Relaxed surfaces of B3Ti3AlSn (P-6m2)

Miller indices refer to the conventional cell with roughly a = 3.1 Å, c = 26.1 Å. A slab's termination, or an adsorbate's site, needn't be the most stable one. Unless it was free, the lattice is the bulk crystal's, which may come from another functional.

A (0001) slab (2 Al, 6 B, 2 Sn and 6 Ti atoms), relaxed in r2SCAN:
16
Lattice="3.0496 0 0 -1.5248 2.641 0 0 0 37.7105" pbc="T T F"
Sn 0 1.761 7.198
Ti 0 0 9.696
B 1.525 0.88 11.244
B 0 1.761 11.239
Ti 0 0 12.79
Al 0 1.761 15.046
Ti 0 0 17.303
B 1.525 0.88 18.855
B 0 1.761 18.855
Ti 0 0 20.407
Al 0 1.761 22.664
Ti 0 0 24.921
B 1.525 0.88 26.467
B 0 1.761 26.472
Ti 0 0 28.015
Sn 0 1.761 30.512

A (11-20) slab (14 Al, 42 B, 14 Sn and 42 Ti atoms), relaxed in r2SCAN:
112
Lattice="5.282 0 0 0 26.0418 0 0 0 23.8488" pbc="T T F"
Sn 1.698 11.511 6.891
Sn 1.698 14.531 6.891
Ti 0.035 9.059 7.272
Ti 0.035 16.983 7.272
B 1.804 0 7.428
B 3.542 0 7.42
Ti 0.035 1.442 7.409
Ti 0.023 6.217 7.43
B 1.796 7.636 7.394
B 3.534 7.663 7.385
B 1.796 18.406 7.394
B 3.534 18.378 7.385
Ti 0.023 19.824 7.43
Ti 0.035 24.6 7.409
Al 1.475 3.847 7.916
Al 1.475 22.195 7.916
Sn 4.38 11.552 8.384
Sn 4.38 14.49 8.384
Ti 2.67 9.246 8.748
Ti 2.67 16.795 8.748
B 0.909 0 8.921
B 4.442 0 8.917
Ti 2.667 1.53 8.897
Ti 2.652 6.187 8.916
B 0.895 7.723 8.895
B 4.423 7.714 8.889
B 0.895 18.319 8.895
B 4.423 18.328 8.889
Ti 2.652 19.855 8.916
Ti 2.667 24.512 8.897
Al 4.261 3.859 8.988
Al 4.261 22.182 8.988
Sn 1.739 11.586 10.165
Sn 1.739 14.456 10.165
B 1.801 0 10.423
B 3.565 0 10.421
Ti 0.045 1.583 10.419
Ti 0.022 6.173 10.424
B 1.774 7.764 10.403
B 3.536 7.768 10.402
Ti 0.003 9.3 10.371
Ti 0.003 16.742 10.371
B 1.774 18.277 10.403
B 3.536 18.273 10.402
Ti 0.022 19.869 10.424
Ti 0.045 24.458 10.419
Al 1.798 3.878 10.567
Al 1.798 22.164 10.567
B 0.92 0 11.924
B 4.45 0 11.924
Ti 2.697 1.557 11.924
Al 4.411 3.88 11.924
Ti 2.666 6.221 11.924
B 0.889 7.774 11.924
B 4.415 7.772 11.924
Ti 2.639 9.342 11.924
Sn 4.4 11.593 11.924
Sn 4.4 14.449 11.924
Ti 2.639 16.7 11.924
B 0.889 18.268 11.924
B 4.415 18.27 11.924
Ti 2.666 19.821 11.924
Al 4.411 22.161 11.924
Ti 2.697 24.485 11.924
Al 1.798 3.878 13.282
Al 1.798 22.164 13.282
B 1.801 0 13.426
B 3.565 0 13.428
Ti 0.045 1.583 13.43
Ti 0.022 6.173 13.425
B 1.774 7.764 13.446
B 3.536 7.768 13.447
B 1.774 18.277 13.446
B 3.536 18.273 13.447
Ti 0.022 19.869 13.425
Ti 0.045 24.458 13.43
Ti 0.003 9.3 13.478
Ti 0.003 16.742 13.478
Sn 1.739 11.586 13.683
Sn 1.739 14.456 13.683
B 0.909 0 14.928
B 4.442 0 14.932
Al 4.261 3.859 14.861
Ti 2.652 6.187 14.933
Ti 2.652 19.855 14.933
Al 4.261 22.182 14.861
Ti 2.667 1.53 14.951
B 0.895 7.723 14.954
B 4.423 7.714 14.96
B 0.895 18.319 14.954
B 4.423 18.328 14.96
Ti 2.667 24.512 14.951
Ti 2.67 9.246 15.101
Ti 2.67 16.795 15.101
Sn 4.38 11.552 15.465
Sn 4.38 14.49 15.465
Al 1.475 3.847 15.933
Al 1.475 22.195 15.933
B 1.804 0 16.421
B 3.542 0 16.429
Ti 0.035 1.442 16.44
Ti 0.023 6.217 16.418
Ti 0.023 19.824 16.418
Ti 0.035 24.6 16.44
B 1.796 7.636 16.455
B 3.534 7.663 16.464
B 1.796 18.406 16.455
B 3.534 18.378 16.464
Ti 0.035 9.059 16.576
Ti 0.035 16.983 16.576
Sn 1.698 11.511 16.958
Sn 1.698 14.531 16.958

A (10-14) slab (10 Al, 30 B, 10 Sn and 30 Ti atoms), relaxed in r2SCAN with the first 27 atoms held:
80
Lattice="3.0496 0 0 0 28.1029 0 0 0 26.5977" pbc="T T F"
B 0 23.47 11.259
Al 0 19.281 11.46
Ti 1.525 21.703 11.493
B 1.525 3.406 11.67
Ti 0 1.644 11.906
Al 1.525 27.328 11.874
Ti 0 16.531 12.245
Sn 0 7.352 12.321
B 1.525 14.767 12.479
Ti 1.525 24.575 12.658
B 0 22.808 12.891
Ti 0 4.511 13.069
B 1.525 2.747 13.303
B 0 14.438 13.296
Sn 0 10.161 13.461
Ti 1.525 12.672 13.529
B 1.525 22.477 13.707
Al 1.525 18.288 13.908
Ti 0 20.71 13.94
B 0 2.413 14.118
Al 0 26.335 14.322
Ti 1.525 0.651 14.353
Ti 1.525 15.538 14.692
Sn 1.525 6.359 14.769
B 0 13.774 14.926
Ti 0 23.583 15.105
B 1.525 21.815 15.338
Sn 0 9.197 6.934
Ti 0 18.438 7.529
B 1.525 16.863 7.692
Ti 1.525 26.467 7.938
Ti 0 6.368 8.133
Sn 0 12.203 8.111
B 0 24.881 8.098
B 0 16.383 8.352
B 1.525 4.785 8.487
Ti 1.525 14.642 8.68
B 1.525 24.41 8.766
Al 1.525 20.214 9.136
Ti 0 22.665 9.116
B 0 4.37 9.161
Al 0 0.159 9.537
Ti 1.525 2.627 9.52
Sn 1.525 8.402 9.608
Ti 1.525 17.507 9.87
B 0 15.741 10.032
Ti 0 25.55 10.272
B 1.525 23.789 10.448
Ti 1.525 5.542 10.635
Sn 1.525 11.219 10.746
B 1.525 15.415 10.849
B 0 3.76 10.853
Ti 0 13.668 11.066
Ti 1.525 3.556 15.541
B 0 1.774 15.747
B 1.525 13.404 15.744
Ti 0 11.633 15.917
Sn 1.525 9.044 16.041
Al 0 17.41 16.087
B 0 21.488 16.152
Ti 1.525 19.725 16.348
Al 1.525 25.468 16.5
B 1.525 1.436 16.552
Ti 0 27.786 16.781
Ti 0 14.503 17.118
B 1.525 12.74 17.443
Ti 1.525 22.614 17.511
Sn 0 5.283 17.692
B 0 20.859 17.821
Ti 0 2.524 17.905
B 0 12.24 18.075
B 1.525 0.835 18.248
Al 1.525 16.587 18.199
Ti 1.525 10.671 18.382
B 1.525 20.394 18.491
Al 0 24.679 18.625
Sn 0 8.132 18.739
Ti 0 18.849 18.778
B 0 0.387 18.923
Ti 1.525 26.921 19.202

A (10-13) slab (10 Al, 30 B, 10 Sn and 30 Ti atoms), relaxed in r2SCAN with the first 30 atoms held:
80
Lattice="3.0496 0 0 1.5248 27.2204 0 0 0 27.2159" pbc="T T F"
Sn 3.05 9.982 11.404
B 1.525 25.17 11.424
Ti 3.05 4.26 11.503
Al 1.525 1.848 11.689
B 3.05 17.127 11.737
Ti 3.05 23.431 11.815
Al 1.525 21.017 12
Ti 1.525 15.389 12.128
Sn 3.05 12.882 12.286
Ti 3.05 7.219 12.403
Ti 3.05 26.397 12.717
B 1.525 5.483 12.795
Ti 1.525 18.348 13.029
B 1.525 24.658 13.108
B 3.05 16.612 13.421
B 3.05 5.225 13.637
Sn 1.525 9.213 13.93
Ti 1.525 3.491 14.03
B 3.05 24.402 13.95
Al 3.05 1.079 14.216
B 1.525 16.358 14.264
Ti 1.525 22.663 14.341
Al 3.05 20.248 14.527
Ti 3.05 14.62 14.655
Sn 1.525 12.113 14.813
Ti 1.525 6.451 14.93
Ti 1.525 25.628 15.244
B 3.05 4.715 15.322
Ti 3.05 17.58 15.555
B 3.05 23.889 15.635
Ti 3.05 8.659 7.46
Ti 1.525 0.641 7.848
B 1.525 7.107 7.839
Ti 1.525 19.83 8.164
B 1.525 26.293 8.15
B 3.05 6.733 8.546
Sn 1.525 10.865 8.479
B 3.05 18.273 8.466
B 3.05 25.886 8.857
Ti 1.525 5.021 9.055
B 1.525 17.858 9.166
Al 3.05 2.57 9.278
Sn 1.525 13.737 9.367
Ti 1.525 24.179 9.36
Ti 3.05 16.156 9.642
Al 3.05 21.742 9.602
Ti 1.525 8.022 9.931
B 3.05 6.262 10.271
Ti 1.525 27.154 10.255
Ti 3.05 19.112 10.574
B 3.05 25.416 10.587
B 1.525 17.365 10.895
B 1.525 6.003 11.116
B 1.525 15.825 15.962
B 1.525 4.479 16.179
Al 1.525 0.404 16.459
Ti 3.05 2.733 16.532
B 1.525 23.632 16.473
Sn 3.05 8.407 16.653
B 3.05 15.54 16.803
Al 1.525 19.562 16.782
Ti 3.05 21.893 16.825
Ti 1.525 13.79 17.119
Ti 3.05 5.694 17.515
Sn 3.05 11.231 17.477
Ti 3.05 24.869 17.728
B 1.525 3.978 17.889
Ti 1.525 16.749 18.077
B 1.525 23.151 18.192
B 3.05 3.589 18.613
B 3.05 15.015 18.556
Al 1.525 27.014 18.642
B 3.05 22.747 18.9
Ti 1.525 2.072 19.028
Al 3.05 18.922 18.96
B 1.525 14.566 19.225
Ti 1.525 21.233 19.322
Sn 1.525 7.555 19.385
Ti 3.05 13.026 19.668
Sn 1.525 10.504 20.218

A (11-24) slab (14 Al, 42 B, 14 Sn and 42 Ti atoms), relaxed in r2SCAN with the first 60 atoms held:
112
Lattice="5.282 0 0 0 26.7465 0 0 0 28.8549" pbc="T T F"
B 1.761 6.015 11.708
B 3.521 6.013 11.708
Sn 4.402 13.11 11.804
Ti 2.641 26.517 11.812
Ti 0 7.521 12.061
Al 1.761 20.954 12.075
Al 4.402 1.967 12.326
Ti 2.641 15.401 12.34
Sn 1.761 9.811 12.597
Ti 0 23.151 12.589
B 0.88 16.909 12.693
B 4.402 16.906 12.693
Ti 2.641 4.161 12.84
B 1.761 24.66 12.943
B 3.521 24.66 12.943
Ti 2.641 18.413 13.046
B 0.88 5.665 13.192
B 4.402 5.668 13.193
Sn 1.761 12.763 13.288
Ti 0 26.169 13.296
Ti 2.641 7.173 13.545
Al 4.402 20.607 13.56
Al 1.761 1.62 13.811
Ti 0 15.053 13.825
Sn 4.402 9.464 14.082
Ti 2.641 22.803 14.074
B 1.761 16.559 14.178
B 3.521 16.561 14.178
Ti 0 3.814 14.325
B 0.88 24.313 14.427
B 4.402 24.313 14.427
Ti 0 18.065 14.53
B 1.761 5.32 14.677
B 3.521 5.317 14.677
Sn 4.402 12.415 14.773
Ti 2.641 25.822 14.781
Ti 0 6.826 15.03
Al 1.761 20.259 15.044
Al 4.402 1.272 15.295
Ti 2.641 14.705 15.309
Sn 1.761 9.116 15.566
Ti 0 22.456 15.559
B 0.88 16.213 15.663
B 4.402 16.211 15.662
Ti 2.641 3.466 15.809
B 1.761 23.965 15.912
B 3.521 23.965 15.912
Ti 2.641 17.717 16.015
B 0.88 4.97 16.161
B 4.402 4.972 16.162
Sn 1.761 12.067 16.258
Ti 0 25.474 16.266
Ti 2.641 6.478 16.515
Al 4.402 19.911 16.529
Al 1.761 0.924 16.78
Ti 0 14.358 16.794
Ti 2.641 22.108 17.043
Sn 4.402 8.768 17.051
B 1.761 15.863 17.147
B 3.521 15.866 17.147
Sn 2.693 16.579 6.558
Ti 0.035 16.516 7.938
Sn 4.041 13.984 8.174
B 1.78 18.001 8.31
B 3.541 18.002 8.306
Ti 0.016 19.407 8.638
Ti 2.65 16.159 9.456
Al 1.497 21.575 9.514
Sn 1.443 13.634 9.573
B 0.885 17.61 9.744
B 4.419 17.607 9.739
Ti 0.003 23.967 9.664
B 1.776 25.355 10.032
B 3.511 25.358 10.022
Ti 2.644 19.104 10.089
Ti 0.009 0.014 10.322
Al 4.291 21.308 10.658
Ti 5.267 15.755 10.859
Ti 2.636 23.536 11.104
Al 1.547 2.24 11.198
B 1.759 17.274 11.23
B 3.526 17.275 11.232
Ti 0.013 4.64 11.381
B 0.876 25.013 11.479
B 4.409 25.013 11.476
Ti 0.005 18.786 11.568
Ti 0.005 3.093 17.287
B 0.876 23.612 17.376
B 4.409 23.612 17.379
Ti 0.013 17.239 17.473
B 1.759 4.605 17.625
B 3.526 4.603 17.623
Al 1.547 19.639 17.657
Ti 2.636 25.089 17.751
Ti 5.267 6.123 17.995
Al 4.291 0.571 18.197
Ti 0.009 21.864 18.533
Ti 2.644 2.774 18.765
B 1.776 23.27 18.823
B 3.511 23.267 18.833
B 0.885 4.269 19.111
B 4.419 4.272 19.116
Ti 0.003 24.659 19.191
Al 1.497 0.303 19.34
Sn 1.443 8.244 19.282
Ti 2.65 5.719 19.399
Ti 0.016 2.472 20.217
B 1.78 3.877 20.545
B 3.541 3.877 20.549
Sn 4.041 7.895 20.68
Ti 0.035 5.362 20.917
Sn 2.693 5.299 22.297

A (11-21) slab (14 Al, 42 B, 14 Sn and 42 Ti atoms), relaxed in r2SCAN:
112
Lattice="5.282 0 0 2.641 26.0864 0 0 0 25.1781" pbc="T T F"
Sn 1.755 14.731 6.85
Ti 5.332 17.063 7.36
B 3.528 18.45 7.571
B 7.076 18.477 7.59
Ti 5.294 19.871 7.717
Ti 5.317 24.588 7.987
B 3.544 26.027 8.094
B 7.087 26.026 8.102
Ti 2.677 1.38 8.174
Sn 4.374 14.372 8.171
Sn 4.321 11.402 8.332
Al 6.753 22.178 8.359
Ti 2.662 6.123 8.51
Ti 2.672 8.956 8.52
B 4.436 7.538 8.566
B 0.889 7.566 8.558
Al 4.117 3.736 8.839
Ti 2.664 16.762 8.808
B 4.424 18.266 9.063
B 6.179 18.266 9.072
Ti 2.656 19.793 9.214
Al 4.264 22.09 9.426
Ti 2.669 24.407 9.47
B 4.444 25.929 9.587
B 6.193 25.929 9.59
Ti 5.311 1.368 9.668
Sn 1.752 11.361 9.817
Al 1.622 3.68 9.91
Ti 5.292 6 9.993
Ti 5.312 9.062 10.017
Sn 1.715 14.269 10.008
B 1.782 7.528 10.061
B 3.536 7.535 10.067
Ti 5.29 16.574 10.423
B 3.537 18.095 10.569
B 7.058 18.103 10.572
Ti 5.301 19.691 10.71
Al 7.079 21.962 10.995
Ti 5.33 24.253 10.984
B 3.567 25.83 11.088
B 7.086 25.83 11.09
Ti 2.688 1.321 11.189
Al 4.439 3.595 11.483
Ti 2.663 5.89 11.49
B 0.893 7.488 11.574
B 4.414 7.482 11.575
Ti 2.642 9.013 11.649
Sn 4.371 11.31 11.597
Sn 4.409 14.172 11.778
Ti 2.638 16.411 11.971
B 4.415 17.987 12.086
B 6.171 17.982 12.086
Ti 2.668 19.535 12.192
Al 4.41 21.868 12.345
Ti 2.7 24.179 12.488
B 4.453 25.73 12.589
B 6.205 25.73 12.589
Ti 5.341 1.194 12.69
Al 1.769 3.505 12.833
Ti 5.309 5.838 12.986
B 1.774 7.387 13.092
B 3.53 7.391 13.092
Ti 5.279 8.962 13.207
Sn 1.768 11.202 13.4
Ti 5.283 16.361 13.529
Sn 1.729 14.064 13.581
B 3.534 17.885 13.604
B 7.055 17.891 13.603
Ti 5.304 19.483 13.688
Al 7.08 21.779 13.695
Ti 5.329 24.052 13.989
B 3.567 25.63 14.09
B 7.086 25.63 14.088
Ti 2.689 1.12 14.194
Al 4.438 3.411 14.184
Ti 2.66 5.682 14.468
B 0.896 7.278 14.609
B 4.417 7.27 14.606
Ti 2.649 8.799 14.755
B 4.423 17.845 15.117
B 6.177 17.838 15.112
Sn 4.356 11.105 15.17
Ti 2.671 16.311 15.161
Ti 2.651 19.374 15.185
Al 4.263 21.694 15.268
Sn 4.393 14.012 15.361
Ti 2.67 24.005 15.51
B 4.444 25.531 15.591
B 6.193 25.531 15.588
Ti 5.31 0.966 15.708
Al 1.623 3.283 15.752
Ti 5.297 5.581 15.964
B 1.783 7.108 16.115
B 3.538 7.108 16.106
Al 6.758 21.637 16.339
Ti 5.305 8.612 16.37
B 3.53 17.807 16.621
B 7.077 17.836 16.613
Ti 5.313 16.418 16.658
Ti 5.303 19.251 16.668
Al 4.112 3.195 16.819
Sn 1.68 13.971 16.846
Sn 1.733 11.001 17.007
Ti 5.318 23.994 17.004
B 3.544 25.433 17.085
B 7.087 25.433 17.077
Ti 2.676 0.786 17.191
Ti 2.653 5.502 17.461
B 0.887 6.923 17.607
B 4.435 6.897 17.588
Ti 2.691 8.311 17.818
Sn 4.396 10.642 18.328

A (11-23) slab (14 Al, 42 B, 14 Sn and 42 Ti atoms), relaxed in r2SCAN with the first 48 atoms held:
112
Lattice="5.282 0 0 2.641 26.4405 0 0 0 27.6918" pbc="T T F"
Al 7.043 21.373 11.686
Ti 5.282 4.913 11.891
Sn 4.402 13.526 11.855
Ti 5.282 23.595 12.076
B 1.761 6.437 12.158
B 3.521 6.434 12.158
Ti 2.641 15.843 12.262
B 3.521 25.122 12.344
B 7.043 25.122 12.344
Ti 5.282 7.96 12.426
B 4.402 17.366 12.53
B 6.162 17.368 12.53
Ti 2.641 0.208 12.612
Sn 1.761 10.277 12.833
Ti 2.641 18.889 12.798
Al 4.402 2.43 13.003
Al 4.402 21.109 13.187
Ti 2.641 4.649 13.392
Sn 1.761 13.262 13.357
Ti 2.641 23.331 13.578
B 0.88 6.17 13.66
B 4.402 6.173 13.66
Ti 5.282 15.579 13.764
B 4.402 24.858 13.846
B 6.162 24.858 13.846
Ti 2.641 7.696 13.928
B 1.761 17.102 14.032
B 3.521 17.105 14.032
Ti 2.641 26.384 14.114
Sn 4.402 10.013 14.335
Ti 5.282 18.626 14.299
Al 1.761 2.166 14.504
Al 7.043 20.845 14.689
Ti 5.282 4.385 14.894
Sn 4.402 12.998 14.859
Ti 5.282 23.067 15.08
B 1.761 5.909 15.162
B 3.521 5.907 15.161
Ti 2.641 15.315 15.266
B 3.521 24.594 15.348
B 7.043 24.594 15.348
Ti 5.282 7.432 15.429
B 4.402 16.838 15.534
B 6.162 16.841 15.534
Ti 5.282 26.121 15.616
Sn 1.761 9.749 15.836
Ti 2.641 18.362 15.801
Al 4.402 1.902 16.006
Sn 1.819 14.643 6.959
Ti 5.302 16.915 7.727
B 3.506 18.247 8.082
B 7.06 18.258 8.1
Sn 4.412 14.201 8.345
Ti 5.273 19.649 8.347
Al 6.773 21.865 9.1
Ti 5.278 24.235 9.11
Ti 2.641 16.458 9.194
B 3.503 25.648 9.385
B 7.047 25.646 9.393
B 4.408 17.932 9.548
Ti 2.637 0.623 9.608
B 6.159 17.931 9.554
Ti 2.637 19.433 9.826
Sn 1.743 13.752 10.03
Al 4.295 21.649 10.274
Al 4.115 2.887 10.402
Ti 2.647 5.285 10.431
Ti 2.631 23.894 10.572
B 0.865 6.721 10.701
B 4.423 6.684 10.703
Ti 5.272 16.121 10.746
Ti 2.646 8.114 10.903
B 4.403 25.385 10.858
B 6.151 25.385 10.861
B 3.519 17.633 11.032
B 7.041 17.636 11.035
Ti 5.27 0.45 11.098
Sn 4.274 10.593 11.234
Ti 5.281 19.171 11.327
Al 1.649 2.674 11.567
Al 4.29 20.601 16.124
Ti 2.64 4.104 16.365
Sn 1.633 12.682 16.458
Ti 2.629 22.825 16.594
B 0.878 5.642 16.66
B 4.4 5.639 16.657
Ti 5.287 15.161 16.788
B 4.403 24.33 16.834
B 6.151 24.33 16.831
Ti 2.631 7.154 16.946
B 1.782 16.591 16.988
B 3.506 16.554 16.991
Ti 2.631 25.822 17.12
Ti 5.288 17.99 17.261
Al 6.756 20.388 17.289
Al 1.654 1.626 17.418
Sn 4.384 9.522 17.661
Ti 5.278 3.842 17.866
B 1.767 5.343 18.144
B 3.518 5.344 18.138
Ti 5.278 22.652 18.084
B 3.503 24.068 18.307
B 7.047 24.07 18.299
Ti 5.282 6.817 18.498
Al 4.132 1.41 18.591
Ti 5.278 25.48 18.582
Ti 2.632 3.626 19.345
Sn 1.771 9.074 19.347
B 0.865 5.027 19.61
B 4.419 5.016 19.592
Ti 2.661 6.36 19.965
Sn 4.46 8.632 20.732

A (11-22) slab (14 Al, 42 B, 14 Sn and 42 Ti atoms), relaxed in r2SCAN with the first 46 atoms held:
112
Lattice="5.282 0 0 0 26.2197 0 0 0 26.463" pbc="T T F"
B 0.88 7.02 11.087
B 4.402 7.023 11.087
Ti 2.641 8.559 11.267
Al 1.761 21.73 11.274
Sn 4.402 10.895 11.541
Ti 0 23.971 11.537
B 1.761 25.51 11.717
B 3.521 25.51 11.717
Ti 0 0.83 11.897
Sn 4.402 13.906 11.893
Al 1.761 3.071 12.16
Ti 2.641 16.242 12.167
B 0.88 17.781 12.347
B 4.402 17.778 12.347
Ti 0 5.309 12.422
Ti 2.641 19.315 12.527
B 1.761 6.845 12.602
B 3.521 6.843 12.601
Ti 0 8.381 12.782
Al 4.402 21.553 12.789
Sn 1.761 10.718 13.055
Ti 2.641 23.794 13.051
B 0.88 25.333 13.231
B 4.402 25.333 13.231
Ti 2.641 0.653 13.412
Sn 1.761 13.728 13.408
Al 4.402 2.894 13.674
Ti 0 16.065 13.681
Ti 2.641 5.132 13.936
B 1.761 17.601 13.861
B 3.521 17.603 13.862
Ti 0 19.137 14.041
B 0.88 6.666 14.116
B 4.402 6.668 14.116
Ti 2.641 8.204 14.296
Al 1.761 21.375 14.303
Sn 4.402 10.54 14.57
Ti 0 23.616 14.566
B 1.761 25.156 14.746
B 3.521 25.156 14.746
Ti 0 0.475 14.926
Sn 4.402 13.551 14.922
Al 1.761 2.716 15.189
Ti 2.641 15.887 15.196
B 0.88 17.426 15.376
B 4.402 17.423 15.376
Sn 1.795 14.665 6.925
Ti 0.022 17.065 7.564
B 3.509 18.392 7.849
B 1.782 18.418 7.869
Ti 5.279 19.817 8.044
Sn 4.43 14.414 8.315
Ti 5.278 24.44 8.54
Al 1.496 22.07 8.664
B 1.765 25.866 8.741
B 3.503 25.868 8.732
Ti 5.279 1.075 8.875
Ti 2.646 16.664 9.047
B 0.879 18.165 9.34
B 4.409 18.166 9.335
Ti 0.005 5.785 9.424
Al 1.473 3.39 9.541
Ti 2.637 19.679 9.529
B 1.776 7.204 9.614
B 3.507 7.239 9.612
Ti 0.004 8.639 9.749
Al 4.297 21.923 9.847
Sn 1.664 11.084 9.923
Sn 1.718 14.047 10.017
Ti 2.631 24.184 10.018
B 0.869 25.689 10.221
B 4.403 25.689 10.218
Ti 2.629 0.986 10.372
Ti 5.272 16.422 10.641
Al 4.279 3.243 10.706
B 1.759 17.953 10.835
B 3.521 17.952 10.832
Ti 2.632 5.526 10.892
Ti 0.001 19.508 11.039
Ti 0.001 4.938 15.424
B 1.759 6.494 15.628
B 3.521 6.494 15.631
Ti 2.632 18.921 15.571
Ti 5.272 8.025 15.822
Al 4.279 21.203 15.757
Ti 2.629 23.46 16.091
B 0.869 24.977 16.242
B 4.403 24.977 16.245
Ti 2.631 0.263 16.445
Sn 1.718 10.399 16.446
Sn 1.664 13.362 16.54
Al 4.297 2.523 16.616
Ti 0.004 15.807 16.714
B 1.776 17.242 16.849
Ti 2.637 4.767 16.934
B 3.507 17.207 16.851
Al 1.473 21.057 16.922
Ti 0.005 18.661 17.039
B 0.879 6.282 17.123
B 4.409 6.28 17.128
Ti 2.646 7.782 17.416
Ti 5.279 23.372 17.588
B 1.765 24.8 17.722
B 3.503 24.798 17.731
Al 1.496 2.376 17.799
Ti 5.278 0.006 17.923
Sn 4.43 10.032 18.148
Ti 5.279 4.629 18.419
B 1.782 6.028 18.594
B 3.509 6.055 18.614
Ti 0.022 7.382 18.899
Sn 1.795 9.781 19.538
